Relaxed point defects in AlGaN2 (Pna21)

Each is one defect in a periodic cell, named by the atoms that it adds and removes. Nearby atoms may have rearranged, and its site needn't be the most stable one. Unless it was free, the lattice is the bulk crystal's, which may come from another functional.

One interstitial N atom (Al16Ga16N33, charge -3), relaxed in r2SCAN:
65
Lattice="-5.4444 -6.2825 5.0919 5.4444 -6.2825 5.0919 -5.4444 6.2825 5.0919" pbc="T T T"
N 0.486 -2.272 1.974
Al -0.474 -0.799 2.56
N -3.13 -2.454 4.359
N -0.44 -0.761 4.448
N -3.184 0.869 4.426
N -3.164 -5.467 4.5
N 2.246 -5.483 4.467
N -0.494 -3.919 4.572
Al 0.449 -5.496 5.019
Al -4.963 -5.492 5.107
Al 3.184 -3.96 5.051
Al -2.279 -3.913 5.103
Ga 0.465 -2.338 5.131
Al -2.278 2.327 5.104
Ga -4.95 3.863 5.113
Ga -4.949 -2.299 5.216
Ga -2.368 -0.793 5.225
Al -4.922 0.629 5.256
N -4.101 -0.805 6.3
N 0.379 -5.549 6.92
N 3.108 -3.963 6.936
N 0.445 -8.603 7.001
N -2.268 -7.112 7.018
N 3.19 -7.115 7.016
N -5.021 -5.607 6.983
N -2.319 -3.855 6.979
N -2.313 2.365 6.985
N 0.593 -2.354 7.081
N -5.213 1.031 7.126
N -5.137 -2.635 7.214
N -1.911 -0.839 7.185
Al -3.259 -2.203 7.495
Al -5.71 -0.803 7.501
Ga -3.246 0.667 7.54
Al -3.179 -8.658 7.63
Al 2.224 -8.627 7.605
Al -0.481 -7.077 7.595
Ga -3.196 -5.474 7.622
Ga 2.2 -5.525 7.608
Ga -0.463 -3.923 7.643
Ga -6.01 -4.121 7.717
Al -0.238 -0.801 7.718
Ga -6.015 2.526 7.712
N -0.489 -7.045 9.44
N -3.15 -8.694 9.518
N -8.545 -2.405 9.519
N -3.138 -2.38 9.46
N -5.835 -0.762 9.467
N -0.465 -10.268 9.59
N -3.214 -5.46 9.586
N -0.452 -4.012 9.602
N -0.33 -0.774 9.59
N -5.94 -4.034 9.678
Al -2.259 -3.914 10.129
Ga -4.972 -2.383 10.107
Ga -7.659 -0.793 10.146
Ga -2.227 -0.797 10.114
Ga -2.251 -7.074 10.154
Al -4.993 -5.539 10.219
N -2.351 -3.833 12.014
N -2.17 -7.12 12.116
N -4.91 -5.534 12.099
Al -3.069 -8.672 12.714
Ga -3.075 -5.488 12.708
Ga -5.898 -3.952 12.725

One interstitial N atom (Al16Ga16N33, charge +2, atomic moments summing to 0.7 μB), loosely relaxed in r2SCAN:
65
Lattice="-5.4444 -6.2825 5.0919 5.4444 -6.2825 5.0919 -5.4444 6.2825 5.0919" pbc="T T T"
N 0.454 -2.306 1.979
Al -0.653 -1.041 2.714
N -3.162 -2.402 4.446
N 2.228 -5.465 4.529
N -0.479 -3.966 4.507
N -0.455 -0.778 4.523
N -3.225 0.822 4.517
Al -4.943 -5.489 4.627
Al 0.437 -5.501 5.099
Al -2.266 -3.929 5.063
Al 3.152 -3.934 5.087
Ga -4.996 -2.372 5.094
Ga 0.474 -2.392 5.118
Ga -2.323 -0.783 5.133
Al -5.017 0.785 5.094
Al -2.333 2.354 5.129
Ga -4.998 3.935 5.104
N -4.621 -5.526 6.595
N -2.215 -7.129 7.047
N 0.403 -5.538 6.99
N -2.283 -3.878 6.969
N 3.07 -3.871 6.986
N -5.027 0.748 6.98
N -2.348 2.394 6.999
N 0.465 -8.62 7.057
N 3.13 -7.133 7.059
N -4.988 -2.332 7.065
N 0.459 -2.313 7.057
N -2.287 -0.829 7.07
N -5.557 -5.529 7.354
Al 2.224 -8.678 7.648
Al -0.414 -7.093 7.648
Al -5.89 -0.761 7.639
Al -0.499 -0.812 7.601
Ga -5.906 2.324 7.641
Al -3.197 -8.635 7.656
Ga -2.83 -5.499 7.744
Ga 2.22 -5.504 7.659
Ga -0.426 -3.913 7.654
Al -3.194 -2.364 7.656
Ga -3.21 0.782 7.666
Ga -6.126 -3.651 7.799
N -3.155 -8.677 9.534
N -0.428 -7.041 9.532
N -8.61 -2.384 9.539
N -3.154 -2.396 9.533
N -5.865 -0.755 9.526
N -0.443 -0.76 9.502
N -8.574 0.821 9.488
N -0.502 -10.242 9.577
N -3.219 -5.464 9.602
N -0.49 -3.957 9.604
N -5.96 -3.943 9.674
Ga -2.254 -7.101 10.193
Al -5.021 -5.5 10.211
Al -2.274 -3.907 10.19
Ga -4.97 -2.333 10.208
Ga -7.695 -0.788 10.158
Ga -2.276 -0.782 10.181
N -2.233 -7.128 12.134
N -5.034 -5.534 12.118
N -2.292 -3.877 12.06
Ga -3.132 -5.503 12.639
Al -3.225 -8.608 12.742
Ga -5.966 -3.899 12.687

One interstitial N atom (Al16Ga16N33, charge -2, atomic moments summing to 0.8 μB), loosely relaxed in r2SCAN:
65
Lattice="-5.4444 -6.2825 5.0919 5.4444 -6.2825 5.0919 -5.4444 6.2825 5.0919" pbc="T T T"
N 0.497 -2.271 1.966
Al -0.462 -0.801 2.558
N -3.129 -2.454 4.358
N -0.434 -0.763 4.445
N -3.171 -5.468 4.499
N 2.25 -5.473 4.499
N -3.198 0.827 4.487
N -0.486 -3.934 4.554
Al 0.451 -5.497 5.044
Al -4.967 -5.507 5.1
Al -2.272 -3.921 5.095
Al 3.177 -3.949 5.074
Ga -4.975 -2.357 5.13
Ga 0.465 -2.346 5.124
Al -2.282 2.328 5.109
Ga -4.957 3.871 5.103
Ga -2.335 -0.818 5.191
Al -4.958 0.634 5.222
N -4.181 -0.95 6.355
N 0.388 -5.545 6.939
N 0.465 -8.6 7
N -2.259 -7.096 7.016
N 3.197 -7.111 7.033
N -5.019 -5.602 6.978
N 3.092 -3.957 6.961
N -2.311 -3.842 6.974
N -2.291 2.401 6.988
N 0.559 -2.332 7.077
N -1.979 -0.757 7.148
N -5.107 1.006 7.096
N -5.135 -2.628 7.181
Al -3.241 -2.22 7.521
Al -5.735 -0.797 7.532
Al -3.17 -8.633 7.633
Al 2.247 -8.638 7.597
Al -0.475 -7.076 7.591
Ga -3.191 -5.466 7.619
Ga 2.199 -5.535 7.639
Ga -0.46 -3.921 7.644
Ga -3.197 0.753 7.613
Ga -6.019 -4.126 7.696
Al -0.283 -0.775 7.696
Ga -5.963 2.5 7.693
N -0.486 -7.061 9.442
N -3.15 -8.69 9.524
N -8.555 -2.409 9.52
N -3.134 -2.377 9.465
N -5.834 -0.756 9.474
N -0.476 -10.282 9.583
N -3.212 -5.457 9.582
N -5.945 -4.026 9.65
N -0.452 -4.018 9.601
N -0.356 -0.774 9.57
Al -2.257 -3.918 10.132
Ga -4.972 -2.382 10.109
Ga -7.666 -0.795 10.146
Ga -2.232 -0.795 10.144
Ga -2.258 -7.071 10.156
Al -4.991 -5.531 10.207
N -2.31 -3.851 12.022
N -2.171 -7.112 12.12
N -4.918 -5.524 12.088
Al -3.094 -8.657 12.719
Ga -3.088 -5.487 12.71
Ga -5.887 -3.939 12.715

One interstitial Ga atom (Al16Ga17N32, charge +3), loosely relaxed in r2SCAN:
65
Lattice="-5.4444 -6.2825 5.0919 5.4444 -6.2825 5.0919 -5.4444 6.2825 5.0919" pbc="T T T"
N 0.485 -2.315 1.992
Al -0.475 -0.791 2.556
N 2.364 -5.461 4.449
N -3.219 -2.271 4.38
N -0.432 -0.755 4.44
N -3.231 0.819 4.487
N -3.13 -5.458 4.568
N -0.511 -4.016 4.557
Al 0.65 -5.496 4.947
Al -2.367 -3.731 4.91
Al -4.989 -5.498 5.116
Al 3.223 -3.915 5.068
Ga -5.01 -2.346 5.129
Ga 0.465 -2.345 5.093
Ga -2.259 -0.747 5.09
Al -5 0.781 5.119
Al -2.277 2.313 5.087
Ga -5.014 3.914 5.136
Ga -1.433 -5.507 6.079
N 0.347 -5.537 6.938
N -2.276 -3.946 6.935
N 3.133 -3.908 6.948
N 0.483 -8.619 7.04
N 3.193 -7.093 7.023
N -2.213 -7.048 7.023
N -5.058 -5.535 6.996
N 0.484 -2.303 7.037
N -2.222 -0.843 7.041
N -4.999 0.748 7.011
N -2.281 2.412 6.966
N -4.957 -2.329 7.08
Al -3.167 -8.645 7.635
Al 2.261 -8.604 7.59
Ga 2.287 -5.5 7.631
Ga -5.937 -3.921 7.648
Al -3.168 -2.35 7.637
Al -5.877 -0.785 7.628
Al -0.436 -0.777 7.645
Ga -3.134 0.783 7.589
Ga -5.895 2.348 7.624
Al -0.391 -7.165 7.742
Ga -3.346 -5.497 7.784
Ga -0.398 -3.814 7.76
N -3.14 -8.672 9.522
N -8.666 -2.515 9.469
N -3.138 -2.4 9.522
N -0.375 -0.758 9.533
N -0.435 -10.241 9.605
N -0.448 -7.027 9.579
N -5.938 -3.963 9.601
N -5.881 -0.712 9.565
N -3.226 -5.46 9.671
N -0.504 -3.971 9.65
Ga -7.797 -0.994 9.953
Ga -2.277 -7.072 10.222
Al -5.028 -5.499 10.221
Al -2.292 -3.924 10.225
Ga -4.976 -2.38 10.188
Ga -2.208 -0.801 10.164
N -5.01 -5.532 12.104
N -2.294 -3.88 12.121
N -2.237 -7.118 12.194
Al -3.182 -8.674 12.671
Ga -3.179 -5.497 12.715
Ga -5.895 -3.934 12.74

One interstitial Ga atom (Al16Ga17N32, charge +1), loosely relaxed in r2SCAN:
65
Lattice="-5.4444 -6.2825 5.0919 5.4444 -6.2825 5.0919 -5.4444 6.2825 5.0919" pbc="T T T"
N 0.508 -2.37 1.951
Al -0.384 -0.769 2.356
N -3.296 -2.513 4.207
N -0.272 -0.7 4.204
N -3.222 0.799 4.431
N -3.2 -5.479 4.491
N -0.492 -3.968 4.486
Ga -2.244 -0.849 4.467
N 2.187 -5.422 4.577
Ga 0.499 -2.336 4.932
Al -2.316 -3.924 4.976
Al 0.404 -5.501 5.089
Al -4.954 -5.429 5.135
Al 3.159 -3.927 5.093
Ga -5.001 -2.368 5.069
Al -4.983 0.743 5.088
Al -2.29 2.303 5.075
Ga -4.936 3.863 5.122
Ga -1.571 -1.92 6.337
N 0.387 -8.6 7.029
N -2.266 -7.092 7.042
N 0.372 -5.545 6.972
N -4.99 -5.444 6.97
N 3.111 -3.868 6.967
N -2.319 -3.786 6.984
N -5.008 0.722 6.972
N -2.317 2.355 6.965
N 3.193 -7.112 7.051
N -4.994 -2.313 7.058
N 0.396 -2.264 7.072
Al 2.205 -8.695 7.455
Ga 2.222 -5.479 7.539
Al -3.157 -8.654 7.616
Al -0.483 -7.077 7.646
Ga -5.954 -3.92 7.643
Al -5.923 -0.782 7.624
Ga -5.897 2.335 7.621
Ga -3.2 -5.501 7.655
Ga -0.451 -3.986 7.695
Ga -3.211 0.796 7.697
N -2.219 -0.857 7.769
Al -3.351 -2.398 7.906
Al -0.327 -0.648 7.934
N -3.115 -8.681 9.503
N -0.439 -7.04 9.528
N -8.582 -2.424 9.51
N -5.896 -0.75 9.508
N -0.511 -10.266 9.597
N -3.189 -5.468 9.597
N -5.958 -3.989 9.592
N -0.477 -3.987 9.614
N -3.234 -2.481 9.729
N -0.324 -0.743 9.756
Ga -2.279 -0.788 10.082
Ga -2.263 -7.074 10.176
Al -4.995 -5.503 10.152
Al -2.262 -3.983 10.217
Ga -5.101 -2.372 10.215
Ga -7.725 -0.798 10.173
N -2.267 -7.116 12.132
N -5.028 -5.528 12.075
N -2.271 -3.94 12.066
Al -3.189 -8.632 12.72
Ga -3.175 -5.504 12.717
Ga -5.937 -3.923 12.735

One interstitial Ga atom (Al16Ga17N32, charge +2, atomic moments summing to 0.8 μB), loosely relaxed in r2SCAN:
65
Lattice="-5.4444 -6.2825 5.0919 5.4444 -6.2825 5.0919 -5.4444 6.2825 5.0919" pbc="T T T"
N 0.503 -2.294 1.967
Al -0.47 -0.79 2.539
N -3.27 -5.387 4.387
N -3.151 -2.339 4.409
N -0.432 -0.737 4.424
N 2.294 -5.461 4.481
N -0.465 -3.952 4.488
N -3.197 0.845 4.496
Al 0.532 -5.488 4.98
Al -2.29 -3.85 4.957
Al -5.014 -5.494 5.085
Al 3.186 -3.936 5.087
Ga -4.95 -2.408 5.127
Ga 0.445 -2.336 5.082
Ga -2.261 -0.757 5.09
Al -4.959 0.82 5.122
Al -2.274 2.381 5.091
Ga -4.967 3.951 5.111
Ga -1.592 -5.825 6.235
N 3.194 -7.098 7.031
N 0.349 -5.578 6.969
N -5.047 -5.531 6.987
N -2.289 -3.988 6.961
N 3.13 -3.921 6.961
N -4.931 -2.377 7.05
N 0.453 -2.31 7.034
N -2.242 -0.844 7.045
N -4.978 0.787 6.984
N -2.3 2.425 6.977
N 0.492 -8.616 7.063
N -2.215 -7.056 7.488
Al -5.79 -0.793 7.515
Al 2.285 -8.619 7.617
Ga 2.278 -5.514 7.639
Ga -5.941 -3.924 7.648
Al -3.159 -2.374 7.636
Ga -3.145 0.792 7.619
Ga -5.875 2.375 7.62
Al -3.175 -8.639 7.688
Ga -0.422 -3.869 7.705
Al -0.462 -0.786 7.65
Al -0.352 -7.177 7.866
Ga -3.377 -5.478 7.885
Ga -7.705 -0.797 9.435
N -5.747 -0.778 9.405
N -8.619 -2.427 9.455
N -3.125 -2.406 9.516
N -0.413 -0.753 9.532
N -0.481 -10.238 9.604
N -3.156 -8.687 9.589
N -5.937 -3.951 9.6
N -0.469 -3.956 9.62
N -0.372 -7.04 9.698
N -3.239 -5.43 9.771
Ga -2.259 -7.077 10.187
Al -5.066 -5.487 10.224
Al -2.25 -3.895 10.215
Ga -4.964 -2.373 10.181
Ga -2.244 -0.793 10.167
N -5.083 -5.531 12.08
N -2.265 -3.851 12.081
N -2.234 -7.104 12.248
Al -3.213 -8.701 12.643
Ga -3.244 -5.415 12.593
Ga -5.924 -3.922 12.744

One interstitial Al atom (Al17Ga16N32, charge +3), loosely relaxed in r2SCAN:
65
Lattice="-5.4444 -6.2825 5.0919 5.4444 -6.2825 5.0919 -5.4444 6.2825 5.0919" pbc="T T T"
N 0.486 -2.313 1.995
Al -0.479 -0.788 2.556
N 2.367 -5.462 4.448
N -3.222 -2.268 4.38
N -0.432 -0.757 4.442
N -3.237 0.819 4.483
N -3.101 -5.46 4.598
N -0.524 -4.038 4.581
Al 0.652 -5.497 4.945
Al -2.369 -3.728 4.907
Al -4.977 -5.497 5.118
Al 3.224 -3.915 5.065
Ga 0.461 -2.353 5.092
Ga -5.014 -2.343 5.13
Ga -2.261 -0.745 5.087
Al -5.004 0.781 5.122
Al -2.278 2.313 5.084
Ga -5.015 3.911 5.138
Al -1.432 -5.499 6.092
N 0.306 -5.538 6.913
N -2.259 -3.976 6.909
N 3.125 -3.908 6.946
N 0.482 -8.619 7.038
N 3.187 -7.091 7.021
N -2.196 -7.015 6.988
N -5.059 -5.535 6.998
N 0.483 -2.306 7.038
N -2.22 -0.847 7.039
N -5 0.748 7.016
N -2.279 2.416 6.965
N -4.957 -2.331 7.083
Al -3.159 -8.629 7.63
Al 2.259 -8.604 7.59
Ga 2.265 -5.5 7.621
Ga -5.942 -3.925 7.647
Al -3.16 -2.365 7.629
Al -5.875 -0.785 7.642
Al -0.433 -0.778 7.645
Ga -3.133 0.783 7.588
Ga -5.893 2.347 7.638
Al -0.394 -7.162 7.734
Ga -3.339 -5.496 7.773
Ga -0.403 -3.819 7.753
N -3.14 -8.669 9.518
N -8.666 -2.512 9.472
N -3.136 -2.403 9.517
N -0.369 -0.757 9.533
N -0.431 -10.243 9.606
N -0.451 -7.026 9.573
N -5.939 -3.963 9.601
N -0.505 -3.972 9.646
N -5.893 -0.696 9.584
N -3.225 -5.46 9.664
Ga -7.797 -0.994 9.968
Ga -2.278 -7.07 10.226
Al -5.025 -5.499 10.22
Al -2.292 -3.927 10.227
Ga -4.978 -2.374 10.184
Ga -2.204 -0.803 10.16
N -5.003 -5.532 12.107
N -2.292 -3.881 12.126
N -2.235 -7.118 12.199
Al -3.184 -8.673 12.675
Ga -3.173 -5.498 12.732
Ga -5.893 -3.934 12.739

One interstitial Al atom (Al17Ga16N32, charge +2, atomic moments summing to 0.6 μB), loosely relaxed in r2SCAN:
65
Lattice="-5.4444 -6.2825 5.0919 5.4444 -6.2825 5.0919 -5.4444 6.2825 5.0919" pbc="T T T"
N 0.489 -2.312 1.995
Al -0.476 -0.789 2.556
N 2.367 -5.457 4.444
N -3.219 -2.261 4.373
N -0.428 -0.754 4.439
N -3.234 0.819 4.482
N -3.111 -5.451 4.598
N -0.527 -4.04 4.58
Al -2.375 -3.725 4.909
Al 0.652 -5.498 4.951
Al -4.975 -5.495 5.121
Al 3.224 -3.913 5.063
Ga 0.459 -2.356 5.088
Ga -5.007 -2.347 5.13
Ga -2.258 -0.744 5.091
Al -5 0.784 5.12
Al -2.279 2.313 5.083
Ga -5.011 3.912 5.136
Al -1.449 -5.51 6.096
N 0.299 -5.543 6.909
N -2.264 -3.97 6.905
N 3.13 -3.907 6.938
N 0.486 -8.618 7.039
N 3.193 -7.091 7.019
N -2.192 -7.014 7.017
N -5.061 -5.533 7
N 0.481 -2.3 7.032
N -2.218 -0.85 7.043
N -5.002 0.749 7.008
N -2.281 2.42 6.962
N -4.953 -2.33 7.081
Al -3.155 -8.621 7.628
Al 2.263 -8.603 7.589
Ga 2.261 -5.497 7.619
Ga -5.941 -3.921 7.648
Al -3.157 -2.369 7.629
Al -5.873 -0.784 7.642
Al -0.434 -0.778 7.648
Ga -3.135 0.783 7.586
Ga -5.893 2.347 7.641
Al -0.393 -7.162 7.741
Ga -3.339 -5.495 7.789
Ga -0.403 -3.82 7.752
N -8.68 -2.54 9.448
N -3.139 -8.672 9.516
N -3.133 -2.408 9.516
N -0.37 -0.753 9.534
N -0.434 -10.243 9.604
N -0.44 -7.027 9.579
N -5.938 -3.966 9.603
N -0.507 -3.973 9.649
N -5.875 -0.697 9.572
N -3.232 -5.454 9.683
Ga -7.8 -1.014 9.969
Ga -2.276 -7.069 10.222
Al -5.029 -5.499 10.227
Al -2.291 -3.926 10.232
Ga -4.979 -2.368 10.182
Ga -2.208 -0.802 10.158
N -5.01 -5.534 12.108
N -2.292 -3.879 12.124
N -2.233 -7.119 12.195
Al -3.185 -8.676 12.665
Ga -3.174 -5.498 12.739
Ga -5.894 -3.932 12.739

N in place of one Ga atom (Al16Ga15N33, charge +2), loosely relaxed in r2SCAN:
64
Lattice="-5.4444 -6.2825 5.0919 5.4444 -6.2825 5.0919 -5.4444 6.2825 5.0919" pbc="T T T"
N 0.475 -2.322 1.954
Al -0.468 -0.807 2.544
N -0.49 -0.773 4.444
N -3.194 -5.489 4.495
N 2.282 -5.411 4.525
N -0.552 -3.945 4.513
N -3.194 0.84 4.495
N -3.526 -2.399 4.551
Al -4.938 -5.479 5.125
Al 0.442 -5.487 5.076
Al -2.34 -3.969 5.119
Al 3.171 -3.85 5.119
N -4.968 -2.359 5.084
Ga 0.428 -2.362 5.111
Ga -2.318 -0.746 5.119
Al -4.938 0.76 5.121
Al -2.248 2.365 5.081
Ga -4.99 3.924 5.089
N -4.96 -2.319 6.656
N -5.013 -5.555 6.991
N 0.411 -5.566 6.995
N -2.307 -3.914 6.98
N 3.138 -3.882 6.983
N -2.248 -0.81 7.05
N -5.008 0.767 6.985
N -2.263 2.395 6.996
N -2.206 -7.118 7.075
N 3.175 -7.131 7.076
N 0.467 -2.323 7.075
Al -3.14 -2.36 7.549
Al -5.904 -0.76 7.545
Al -3.178 -8.642 7.623
Al 2.201 -8.64 7.62
Al -0.413 -7.133 7.619
Ga 2.256 -5.499 7.625
Ga -5.917 -3.956 7.56
Ga -0.468 -3.945 7.639
Al -0.455 -0.774 7.643
Ga -5.924 2.371 7.634
Ga -3.17 -5.526 7.651
Ga -3.171 0.803 7.655
N -3.153 -2.4 9.448
N -5.832 -0.763 9.443
N -3.18 -8.676 9.515
N -5.9 -3.957 9.525
N -8.591 -2.393 9.543
N -0.436 -0.689 9.538
N -0.231 -7.358 9.642
N -3.173 -5.514 9.615
N -0.488 -4.03 9.604
N -0.292 -9.931 9.711
Ga -4.97 -2.361 10.127
Ga -2.266 -7.141 10.208
Al -5.005 -5.512 10.169
Al -2.286 -3.937 10.177
Ga -7.67 -0.8 10.173
Ga -2.277 -0.787 10.18
N -2.25 -7.118 12.141
N -5.034 -5.513 12.084
N -2.328 -3.871 12.094
N -4.965 -2.326 12.066
Ga -3.188 -5.505 12.719
Ga -5.871 -3.877 12.707
Al -3.186 -8.641 12.75

N in place of one Ga atom (Al16Ga15N33, charge -2), loosely relaxed in r2SCAN:
64
Lattice="-5.4444 -6.2825 5.0919 5.4444 -6.2825 5.0919 -5.4444 6.2825 5.0919" pbc="T T T"
N 0.481 -2.322 1.982
Al -0.453 -0.78 2.551
N -3.254 -2.24 4.37
N -0.419 -0.748 4.439
N 2.128 -5.48 4.523
N -3.237 -5.424 4.512
N -0.561 -3.906 4.531
N -3.184 0.856 4.517
N -4.815 -2.224 4.591
Al -5.036 -5.522 5.086
Al 0.368 -5.463 5.113
Al 3.139 -3.974 5.084
Al -2.392 -3.835 5.086
Ga 0.462 -2.339 5.106
Ga -2.263 -0.748 5.12
Al -4.951 0.759 5.111
Al -2.242 2.368 5.103
Ga -4.97 3.881 5.106
N 3.208 -7.073 7.049
N -5.009 -5.55 6.983
N 0.415 -5.509 6.989
N -2.316 -3.863 6.979
N 3.129 -3.886 6.977
N -5.026 0.76 6.995
N -2.31 2.413 6.974
N -2.243 -7.099 7.079
N 0.484 -2.31 7.068
N -2.23 -0.798 7.082
N -4.96 -2.31 7.522
Al -3.165 -8.639 7.648
Al 2.217 -8.604 7.564
Al -0.408 -7.105 7.587
Ga 2.256 -5.479 7.648
Ga -5.896 -3.911 7.593
Ga -0.476 -3.919 7.648
Ga -3.182 -5.486 7.65
Al -3.172 -2.334 7.685
Al -5.886 -0.782 7.678
Al -0.437 -0.761 7.666
Ga -3.179 0.812 7.665
Ga -5.918 2.362 7.661
N -0.706 -10.606 9.494
N -3.143 -8.682 9.537
N -0.256 -7.057 9.464
N -8.578 -2.383 9.529
N -0.397 -0.832 9.547
N -3.148 -5.497 9.614
N -5.936 -4.034 9.595
N -0.463 -4.01 9.612
N -3.045 -2.397 9.575
N -5.952 -0.669 9.568
Ga -4.984 -2.355 9.973
Ga -2.124 -7.13 10.172
Al -4.97 -5.506 10.19
Al -2.247 -3.943 10.208
Ga -7.741 -0.751 10.208
Ga -2.246 -0.752 10.18
N -4.973 -2.323 11.985
N -2.221 -7.106 12.138
N -4.996 -5.542 12.063
N -2.302 -3.883 12.095
Al -3.156 -8.632 12.728
Ga -3.185 -5.502 12.728
Ga -5.88 -3.887 12.793

N in place of one Ga atom (Al16Ga15N33, charge -4), loosely relaxed in r2SCAN:
64
Lattice="-5.4444 -6.2825 5.0919 5.4444 -6.2825 5.0919 -5.4444 6.2825 5.0919" pbc="T T T"
N 0.448 -2.318 1.99
Al -0.492 -0.781 2.55
N -3.318 -2.84 4.034
N -0.419 -0.717 4.435
N -3.222 -5.525 4.541
N 2.15 -5.457 4.55
N -0.513 -3.942 4.523
N -3.227 0.885 4.508
Al -5.025 -5.45 5.084
Al 0.384 -5.478 5.12
Al -2.337 -3.909 5.098
Al 3.141 -3.934 5.092
Ga 0.406 -2.34 5.113
Al -5.021 0.721 5.084
Al -2.291 2.378 5.122
Ga -4.991 3.914 5.115
Ga -2.203 -0.6 5.224
N -3.163 -2.131 5.305
N 3.18 -7.089 7.029
N -5.051 -5.548 6.981
N 0.407 -5.527 6.989
N -2.284 -4.001 7.019
N 3.084 -3.892 6.984
N -5.043 0.754 6.988
N -2.339 2.424 6.997
N -2.288 -7.139 7.066
N 0.447 -2.3 7.078
Al -3.227 -2.334 7.25
N -2.193 -0.688 7.195
Al 2.193 -8.669 7.436
Al -0.465 -7.097 7.642
Ga 2.227 -5.507 7.645
Ga -5.951 -3.936 7.609
N -5.035 -2.333 7.562
Al -5.932 -0.779 7.649
Ga -5.971 2.359 7.647
Al -3.203 -8.64 7.671
Ga -3.215 -5.533 7.661
Ga -0.485 -3.942 7.669
Al -0.434 -0.737 7.709
Ga -3.216 0.836 7.698
N -0.526 -6.903 9.446
N -8.606 -2.398 9.527
N -3.069 -2.389 9.483
N -5.958 -0.651 9.542
N -0.643 -10.417 9.564
N -3.204 -8.675 9.553
N -3.25 -5.463 9.602
N -5.998 -4.033 9.608
N -0.452 -3.958 9.612
N -0.394 -0.77 9.577
Ga -4.984 -2.347 9.865
Al -2.271 -3.935 10.098
Ga -2.273 -0.783 10.126
Ga -2.224 -7.076 10.17
Al -5.005 -5.472 10.213
Ga -7.737 -0.795 10.216
N -5.033 -2.291 11.938
N -2.296 -3.939 11.962
N -2.278 -7.102 12.147
N -5.014 -5.513 12.092
Al -3.191 -8.63 12.731
Ga -3.194 -5.464 12.764
Ga -5.87 -3.843 12.815

N in place of one Ga atom (Al16Ga15N33, charge -6), loosely relaxed in r2SCAN:
64
Lattice="-5.4444 -6.2825 5.0919 5.4444 -6.2825 5.0919 -5.4444 6.2825 5.0919" pbc="T T T"
N 0.461 -2.33 1.982
Al -0.703 -0.987 2.699
N -2.039 -2.367 3.543
N -3.23 -5.364 4.506
N 2.136 -5.416 4.493
N -3.234 0.793 4.5
N -0.385 -0.697 4.56
N -0.454 -3.991 4.651
Al -2.391 -3.637 5.026
Ga -2.403 -0.994 5.014
Al -5.033 -5.434 5.121
Al 3.135 -3.931 5.084
Ga 0.417 -2.346 5.126
Al -5.037 0.721 5.109
Al -2.317 2.318 5.118
Ga -4.989 3.922 5.133
Al 0.415 -5.493 5.16
N -3.55 -2.333 5.57
N 3.161 -6.955 6.786
N 0.455 -8.6 6.971
N -5.103 -5.608 7.016
N 0.417 -5.56 7.016
N 3.082 -3.879 6.985
N -5.094 0.768 7.008
N -2.355 2.424 6.984
N -2.291 -7.137 7.053
N -2.267 -3.999 7.106
N 0.47 -2.314 7.094
Al 2.325 -8.633 7.219
N -2.213 -0.715 7.268
Al -3.275 -2.349 7.368
Ga -3.253 -5.533 7.645
Ga 2.234 -5.518 7.622
Ga -3.253 0.819 7.642
Al -3.221 -8.637 7.659
Al -0.469 -7.099 7.669
Ga -5.958 -3.982 7.651
Ga -0.472 -3.962 7.657
Al -5.949 -0.759 7.696
Al -0.444 -0.751 7.664
N -5.106 -2.342 7.773
Ga -6.108 2.474 7.768
N -3.186 -8.669 9.544
N -0.581 -6.865 9.456
N -8.585 -2.387 9.545
N -3.08 -2.387 9.546
N -0.322 -0.761 9.531
N -0.648 -10.418 9.55
N -3.282 -5.478 9.581
N -0.422 -3.95 9.605
N -5.972 -0.634 9.603
N -6.019 -4.054 9.667
Ga -5.021 -2.357 9.87
Al -2.258 -3.973 10.017
Ga -2.232 -0.715 9.968
Ga -2.263 -7.063 10.181
Al -5.017 -5.477 10.242
Ga -7.764 -0.707 10.211
N -2.331 -4.049 11.842
N -5.025 -5.512 12.105
N -2.291 -7.112 12.167
Ga -3.212 -5.474 12.73
Al -3.189 -8.637 12.754
Ga -5.919 -3.886 12.792

N in place of one Ga atom (Al16Ga15N33, charge +1, atomic moments summing to 0.8 μB), loosely relaxed in r2SCAN:
64
Lattice="-5.4444 -6.2825 5.0919 5.4444 -6.2825 5.0919 -5.4444 6.2825 5.0919" pbc="T T T"
N 0.482 -2.318 1.962
Al -0.463 -0.796 2.53
N -0.455 -0.768 4.424
N -3.221 -5.476 4.5
N 2.185 -5.47 4.521
N -0.579 -3.938 4.529
N -3.179 0.862 4.488
N -3.468 -2.277 4.603
Al -5.019 -5.528 5.068
Al 0.395 -5.501 5.091
Al 3.164 -3.951 5.065
Al -2.382 -3.936 5.13
Ga 0.445 -2.364 5.1
Ga -2.26 -0.702 5.125
Al -4.923 0.812 5.133
Al -2.231 2.381 5.055
Ga -4.982 3.896 5.093
N -4.805 -2.071 5.197
N -4.885 -2.189 6.678
N -2.291 2.392 6.943
N 0.456 -8.644 7.017
N -5.003 -5.554 6.966
N 0.404 -5.571 7.007
N -2.317 -3.898 6.993
N 3.14 -3.88 6.956
N -5.018 0.798 6.996
N -2.197 -7.117 7.089
N 3.173 -7.128 7.073
N 0.477 -2.339 7.059
N -2.225 -0.788 7.059
Ga -5.897 -3.928 7.485
Al -3.165 -8.653 7.622
Ga -3.173 -5.524 7.647
Ga 2.262 -5.49 7.62
Ga -0.471 -3.945 7.64
Al -3.124 -2.331 7.581
Al -0.434 -0.79 7.639
Al -5.896 -0.731 7.575
Al 2.187 -8.624 7.651
Al -0.401 -7.142 7.66
Ga -3.178 0.815 7.657
Ga -5.931 2.388 7.655
N -3.158 -8.697 9.514
N -5.883 -3.955 9.485
N -8.589 -2.385 9.525
N -3.167 -2.411 9.47
N -5.865 -0.772 9.467
N -0.441 -0.802 9.53
N -0.556 -10.385 9.553
N -3.144 -5.522 9.61
N -0.493 -4.024 9.606
N -0.156 -7.244 9.69
Al -4.979 -5.51 10.143
Ga -2.229 -7.159 10.212
Al -2.285 -3.937 10.191
Ga -4.986 -2.37 10.158
Ga -7.695 -0.79 10.183
Ga -2.285 -0.795 10.172
N -5.016 -5.552 12.031
N -2.236 -7.113 12.144
N -2.335 -3.857 12.112
Al -3.174 -8.643 12.731
Ga -3.201 -5.504 12.718
Ga -5.916 -3.961 12.755
